Relaxed surfaces of NiSO4 (Cmcm)

Miller indices refer to the conventional cell with roughly a = 5.2 Å, b = 7.8 Å, c = 6.3 Å. A slab's termination, or an adsorbate's site, needn't be the most stable one. Unless it was free, the lattice is the bulk crystal's, which may come from another functional.

A (112) slab (20 Ni, 80 O and 20 S atoms), relaxed in r2SCAN+rVV10+U:
120
Lattice="9.3644 0 0 3.6648 10.6526 0 0 0 27.3452" pbc="T T F"
O 1.729 4.616 6.894
O 6.411 4.617 6.894
O 3.139 0.632 8.119
O 7.821 0.632 8.119
O 3.672 3.695 8.055
O 8.354 3.695 8.055
S 2.253 4.117 8.126
S 6.935 4.117 8.126
O 5.943 9.019 8.165
O 10.626 9.019 8.165
Ni 4.534 2.004 8.638
Ni 9.216 2.004 8.638
O 1.531 2.993 8.761
O 6.213 2.993 8.761
Ni 6.497 7.245 8.798
Ni 11.18 7.245 8.798
S 6.079 10.296 8.928
S 10.762 10.295 8.928
O 2.201 5.31 9.142
O 6.883 5.31 9.142
O 1.037 0.175 9.232
O 5.719 0.175 9.232
O 3.616 7.738 9.447
O 8.298 7.738 9.447
O 6.751 9.985 10.198
O 11.434 9.985 10.198
O 4.123 1.961 10.631
O 8.806 1.961 10.631
O 5.603 7.088 10.584
O 10.285 7.088 10.583
O 4.86 4.244 10.8
O 9.542 4.244 10.8
S 4.159 7.469 10.788
S 8.841 7.469 10.788
Ni 0.032 0.028 11.082
Ni 4.714 0.028 11.083
Ni 1.84 5.296 11.147
Ni 6.523 5.296 11.147
S 4.204 3.171 11.526
S 8.887 3.171 11.526
O 3.488 6.409 11.512
O 8.171 6.409 11.511
O 4.149 8.711 11.618
O 8.831 8.711 11.618
O 2.788 3.587 11.828
O 7.47 3.587 11.828
O 1.666 0.689 12.031
O 6.348 0.689 12.031
O 4.856 2.785 12.768
O 9.538 2.784 12.768
O 7.39 10.544 12.985
O 12.072 10.544 12.985
O 5.973 5.439 13.175
O 10.655 5.439 13.175
S 2.311 0.316 13.281
S 6.993 0.316 13.28
O 6.7 7.727 13.333
O 11.382 7.727 13.333
Ni 1.832 3.486 13.673
Ni 6.515 3.486 13.673
Ni 3.665 8.812 13.673
Ni 8.347 8.812 13.673
O 5.312 9.897 14.013
O 9.994 9.897 14.012
S 6.036 6.655 14.065
S 10.718 6.655 14.065
O 2.374 1.532 14.17
O 7.056 1.532 14.17
O 4.622 7.079 14.36
O 9.304 7.079 14.36
O 3.491 4.187 14.578
O 8.174 4.187 14.577
O 6.681 6.282 15.314
O 11.363 6.282 15.314
O 5.559 3.384 15.517
O 10.241 3.384 15.517
O 3.181 8.912 15.727
O 7.863 8.912 15.727
O 4.858 0.562 15.834
O 9.541 0.562 15.834
S 4.143 3.8 15.819
S 8.825 3.8 15.819
Ni 1.825 1.675 16.198
Ni 6.507 1.675 16.198
Ni 3.632 6.943 16.263
Ni 8.315 6.943 16.263
O 3.487 2.728 16.545
O 8.169 2.728 16.545
S 7.853 10.155 16.558
S 12.535 10.155 16.557
O 4.224 5.01 16.714
O 8.906 5.01 16.714
O 6.409 10.535 16.762
O 11.091 10.536 16.762
O 5.26 7.639 17.147
O 9.942 7.639 17.148
O 3.713 9.886 17.898
O 8.396 9.885 17.898
O 2.628 6.796 18.113
O 7.31 6.796 18.113
O 1.464 1.661 18.203
O 6.147 1.661 18.203
S 5.932 7.328 18.417
S 10.614 7.328 18.417
Ni 5.514 10.379 18.548
Ni 10.197 10.379 18.547
O 2.134 3.978 18.584
O 6.816 3.978 18.585
Ni 3.813 4.967 18.708
Ni 8.495 4.967 18.707
S 1.412 2.854 19.22
S 6.094 2.854 19.219
O 5.208 6.34 19.226
O 9.89 6.34 19.226
O 6.068 8.605 19.18
O 10.751 8.605 19.18
O 4.675 3.276 19.29
O 9.358 3.276 19.29
O 1.936 2.355 20.451
O 6.618 2.354 20.451

A (112) slab (28 Ni, 112 O and 28 S atoms), relaxed in r2SCAN+rVV10+U with the first 64 atoms held:
168
Lattice="9.3644 0 0 3.6648 10.6526 0 0 0 32.4111" pbc="T T F"
O 5.969 5.441 13.158
O 10.652 5.441 13.158
S 2.304 0.312 13.302
S 6.986 0.312 13.302
O 6.696 7.729 13.305
O 11.379 7.729 13.305
Ni 1.832 3.486 13.673
Ni 6.515 3.486 13.673
Ni 3.665 8.812 13.673
Ni 8.347 8.812 13.673
S 6.043 6.659 14.043
S 10.725 6.659 14.043
O 5.315 9.894 14.04
O 9.998 9.894 14.04
O 2.377 1.53 14.187
O 7.06 1.53 14.187
O 4.629 7.081 14.35
O 9.311 7.081 14.35
O 3.483 4.169 14.589
O 8.165 4.169 14.589
O 6.696 6.288 15.289
O 11.379 6.288 15.289
O 5.55 3.376 15.528
O 10.233 3.376 15.528
O 3.12 8.927 15.691
O 7.802 8.927 15.691
O 4.864 0.562 15.838
O 9.546 0.562 15.838
S 4.136 3.798 15.835
S 8.818 3.798 15.835
Ni 1.832 1.645 16.206
Ni 6.515 1.645 16.206
Ni 3.665 6.971 16.206
Ni 8.347 6.971 16.206
O 3.483 2.728 16.573
O 8.165 2.728 16.573
S 7.876 10.145 16.576
S 12.558 10.145 16.576
O 4.21 5.016 16.72
O 8.892 5.016 16.72
O 6.461 10.566 16.883
O 11.143 10.566 16.883
O 5.315 7.655 17.122
O 9.998 7.655 17.122
O 3.847 9.773 17.822
O 8.529 9.773 17.822
O 2.701 6.862 18.061
O 7.383 6.862 18.061
O 1.287 1.76 18.224
O 5.969 1.76 18.224
O 2.014 4.048 18.371
O 6.696 4.048 18.371
S 5.969 7.284 18.368
S 10.651 7.284 18.368
Ni 3.665 5.131 18.738
Ni 8.347 5.131 18.738
Ni 5.497 10.457 18.738
Ni 10.179 10.457 18.738
S 1.361 2.978 19.109
S 6.043 2.978 19.109
O 5.315 6.213 19.106
O 9.998 6.213 19.106
O 6.042 8.501 19.253
O 10.724 8.501 19.253
O 1.733 4.606 6.889
O 6.415 4.606 6.889
O 3.138 0.634 8.127
O 7.821 0.634 8.127
O 3.676 3.692 8.055
O 8.358 3.693 8.055
S 2.257 4.114 8.123
S 6.939 4.114 8.123
O 5.941 9.023 8.17
O 10.623 9.023 8.17
Ni 4.539 2.003 8.643
Ni 9.221 2.003 8.643
O 1.535 2.993 8.764
O 6.217 2.993 8.764
Ni 6.499 7.248 8.794
Ni 11.182 7.248 8.794
S 6.077 10.299 8.935
S 10.759 10.299 8.935
O 2.204 5.312 9.134
O 6.886 5.312 9.134
O 1.034 0.179 9.24
O 5.717 0.179 9.24
O 3.615 7.745 9.445
O 8.297 7.745 9.445
O 6.747 9.987 10.205
O 11.429 9.986 10.205
O 4.122 1.96 10.636
O 8.804 1.96 10.636
O 5.603 7.087 10.577
O 10.285 7.088 10.576
O 4.858 4.243 10.796
O 9.541 4.243 10.796
S 4.16 7.471 10.784
S 8.842 7.471 10.784
Ni 0.026 0.028 11.093
Ni 4.708 0.028 11.093
Ni 1.841 5.294 11.137
Ni 6.523 5.294 11.137
S 4.204 3.173 11.527
S 8.886 3.173 11.527
O 3.489 6.408 11.505
O 8.172 6.408 11.505
O 4.154 8.71 11.619
O 8.836 8.71 11.619
O 2.788 3.589 11.829
O 7.47 3.589 11.829
O 1.651 0.685 12.056
O 6.334 0.685 12.056
O 4.856 2.791 12.77
O 9.538 2.791 12.77
O 7.381 10.542 12.992
O 12.063 10.542 12.992
O 4.631 3.4 19.419
O 9.313 3.4 19.419
O 3.491 0.499 19.641
O 8.173 0.499 19.641
O 2.013 2.605 20.355
O 6.695 2.605 20.355
O 4.542 10.353 20.582
O 9.224 10.353 20.582
O 3.176 5.232 20.792
O 7.858 5.232 20.792
S 4.143 0.117 20.884
S 8.825 0.117 20.884
O 3.84 7.534 20.906
O 8.522 7.534 20.906
Ni 3.639 3.262 21.318
Ni 8.321 3.262 21.318
Ni 5.488 8.648 21.274
Ni 10.171 8.648 21.274
S 3.169 6.472 21.627
S 7.852 6.472 21.627
O 7.153 9.7 21.615
O 11.835 9.7 21.615
O 4.225 1.33 21.776
O 8.907 1.33 21.775
O 6.409 6.855 21.835
O 11.091 6.855 21.835
O 5.265 3.956 22.206
O 9.947 3.956 22.206
O 3.714 6.197 22.966
O 8.397 6.197 22.966
O 2.63 3.111 23.171
O 7.312 3.111 23.171
O 5.126 8.631 23.277
O 9.808 8.631 23.277
S 5.935 3.644 23.476
S 10.617 3.644 23.476
O 2.13 0.297 23.647
O 6.812 0.297 23.647
Ni 5.512 6.694 23.617
Ni 10.195 6.694 23.617
Ni 3.808 1.287 23.768
Ni 8.491 1.287 23.768
O 6.071 4.919 24.241
O 10.753 4.919 24.241
O 5.209 2.656 24.284
O 9.891 2.655 24.284
S 5.072 9.829 24.288
S 9.755 9.828 24.288
O 8.336 10.25 24.356
O 3.654 10.25 24.356
O 5.597 9.336 25.522
O 10.279 9.336 25.522

A (112) slab (28 Ni, 112 O and 28 S atoms), relaxed in r2SCAN+rVV10+U with the first 64 atoms held:
168
Lattice="9.3644 0 0 3.6648 10.6526 0 0 0 31.0102" pbc="T T F"
O 3.12 8.927 12.458
O 7.802 8.927 12.458
O 4.864 0.562 12.605
O 9.546 0.562 12.605
S 4.136 3.798 12.601
S 8.818 3.798 12.601
Ni 1.832 1.645 12.972
Ni 6.515 1.645 12.972
Ni 3.665 6.971 12.972
Ni 8.347 6.971 12.972
O 3.483 2.728 13.339
O 8.165 2.728 13.339
S 7.876 10.145 13.343
S 12.558 10.145 13.343
O 4.21 5.016 13.486
O 8.892 5.016 13.486
O 6.461 10.566 13.649
O 11.143 10.566 13.649
O 5.315 7.655 13.888
O 9.998 7.655 13.888
O 3.847 9.773 14.589
O 8.529 9.773 14.589
O 2.701 6.862 14.828
O 7.383 6.862 14.828
O 1.287 1.76 14.991
O 5.969 1.76 14.991
O 2.014 4.048 15.138
O 6.696 4.048 15.138
S 5.969 7.284 15.134
S 10.651 7.284 15.134
Ni 3.665 5.131 15.505
Ni 8.347 5.131 15.505
Ni 5.497 10.457 15.505
Ni 10.179 10.457 15.505
S 1.361 2.978 15.876
S 6.043 2.978 15.876
O 5.315 6.213 15.872
O 9.998 6.213 15.872
O 6.042 8.501 16.019
O 10.724 8.501 16.019
O 4.629 3.399 16.182
O 9.311 3.399 16.182
O 3.483 0.488 16.421
O 8.165 0.488 16.421
O 2.014 2.606 17.122
O 6.696 2.606 17.122
O 4.533 10.347 17.361
O 9.215 10.347 17.361
O 3.12 5.245 17.524
O 7.802 5.245 17.524
S 4.136 0.117 17.667
S 8.818 0.117 17.667
O 3.847 7.534 17.671
O 8.529 7.534 17.671
Ni 3.665 3.29 18.038
Ni 8.347 3.29 18.038
Ni 5.497 8.616 18.038
Ni 10.179 8.616 18.038
S 3.193 6.463 18.409
S 7.876 6.463 18.409
O 7.148 9.699 18.405
O 11.83 9.699 18.405
O 4.21 1.335 18.552
O 8.892 1.335 18.552
O 3.562 8.09 6.189
O 8.243 8.091 6.189
O 4.967 4.117 7.422
O 9.649 4.118 7.422
O 5.505 7.175 7.355
O 10.187 7.175 7.354
S 4.086 7.597 7.422
S 8.768 7.597 7.423
O 4.106 1.853 7.468
O 8.788 1.853 7.468
Ni 6.368 5.485 7.941
Ni 11.05 5.485 7.94
Ni 4.665 0.078 8.094
Ni 9.347 0.078 8.093
O 3.364 6.476 8.063
O 8.046 6.477 8.064
S 4.242 3.129 8.231
S 8.924 3.13 8.231
O 4.034 8.794 8.434
O 8.717 8.795 8.434
O 2.863 3.662 8.536
O 7.546 3.662 8.536
O 1.779 0.577 8.745
O 6.461 0.578 8.745
O 4.912 2.82 9.503
O 9.594 2.82 9.503
O 5.953 5.445 9.934
O 10.636 5.445 9.934
O 7.432 10.572 9.875
O 12.114 10.572 9.875
S 2.325 0.303 10.084
S 7.007 0.303 10.084
O 6.689 7.728 10.094
O 11.371 7.728 10.094
Ni 1.857 3.513 10.391
Ni 6.539 3.513 10.391
Ni 3.671 8.779 10.437
Ni 8.354 8.779 10.437
S 6.035 6.658 10.826
S 10.718 6.658 10.826
O 5.319 9.894 10.805
O 10.001 9.894 10.805
O 2.32 1.543 10.918
O 7.002 1.543 10.918
O 4.619 7.074 11.128
O 9.301 7.074 11.128
O 3.482 4.17 11.357
O 8.164 4.17 11.357
O 6.688 6.277 12.068
O 11.37 6.277 12.068
O 5.548 3.376 12.29
O 10.231 3.376 12.29
O 6.463 6.885 18.72
O 11.146 6.886 18.72
O 5.324 3.984 18.942
O 10.006 3.984 18.942
O 3.848 6.091 19.653
O 8.53 6.091 19.653
O 2.71 3.187 19.882
O 7.392 3.187 19.882
O 5.01 8.718 20.093
O 9.692 8.718 20.093
O 2.01 0.368 20.205
O 6.693 0.367 20.205
S 1.294 3.603 20.184
S 5.976 3.603 20.184
Ni 3.658 1.482 20.573
Ni 8.34 1.482 20.573
Ni 5.472 6.748 20.619
Ni 10.155 6.748 20.619
O 5.323 2.533 20.916
O 10.005 2.533 20.916
S 5.005 9.958 20.926
S 9.687 9.958 20.926
O 6.058 4.816 21.076
O 10.741 4.816 21.076
O 3.562 10.342 21.135
O 8.244 10.342 21.135
O 7.1 7.441 21.508
O 11.782 7.441 21.508
O 5.55 9.684 22.265
O 10.232 9.683 22.265
O 4.466 6.6 22.475
O 9.148 6.599 22.474
O 3.296 1.467 22.576
O 7.977 1.467 22.576
S 3.088 7.132 22.779
S 7.77 7.131 22.779
O 3.966 3.785 22.947
O 8.648 3.785 22.946
Ni 7.347 10.183 22.917
Ni 12.029 10.183 22.917
Ni 5.644 4.776 23.07
Ni 10.326 4.776 23.069
O 3.223 8.408 23.543
O 7.906 8.408 23.542
S 3.243 2.664 23.588
S 7.926 2.664 23.587
O 2.362 6.144 23.588
O 7.045 6.143 23.588
O 1.825 3.087 23.656
O 6.507 3.086 23.657
O 3.768 2.171 24.822
O 8.451 2.17 24.821
